Relaxed structures from a DFT study of the gas-phase reaction Ru(C2H5)Cp(CO)2 + SiH(OSiH3)3 → RuHCp(CO)2 + Si(OSiH3)3(CH2CH3); second reactant: a molecular model of a hydride, surface modeled: silica

They can include metastable forms and fragments. Learned potentials proposed many of the starting structures.

The products' complex (9 C, 20 H, 5 O, 1 Ru and 4 Si atoms, singlet), relaxed in ωB97X-D3(BJ):
39
pbc="F F F"
Ru -2.204 1.18 0.177
C 1.542 0.032 1.685
H 0.521 0.44 1.752
H 1.635 -0.723 2.484
C 2.584 1.145 1.859
H 2.47 1.918 1.084
H 2.491 1.64 2.839
H 3.61 0.75 1.783
C -2.465 -0.701 1.375
H -1.736 -1.508 1.317
C -2.411 0.402 2.271
H -1.668 0.555 3.053
C -3.545 1.25 2.003
H -3.799 2.165 2.536
C -4.272 0.676 0.932
H -5.184 1.075 0.49
C -3.598 -0.531 0.526
H -3.921 -1.217 -0.256
C -2.586 1.71 -1.573
O -2.825 2.005 -2.654
C -1.047 2.627 0.433
O -0.318 3.491 0.616
Si 4.363 -1.533 -1.093
H 3.882 -1.775 -2.479
H 5.358 -2.572 -0.73
H 5.004 -0.194 -1.031
O 3.12 -1.63 -0.023
Si 1.693 -0.832 0.063
H -0.951 0.482 -0.48
O 1.697 0.227 -1.178
Si 0.963 0.778 -2.532
H 0.473 2.161 -2.316
H 1.963 0.78 -3.63
H -0.171 -0.101 -2.912
O 0.48 -1.912 -0.11
Si -0.142 -2.848 -1.303
H 0.718 -2.786 -2.514
H -1.509 -2.375 -1.638
H -0.218 -4.251 -0.824
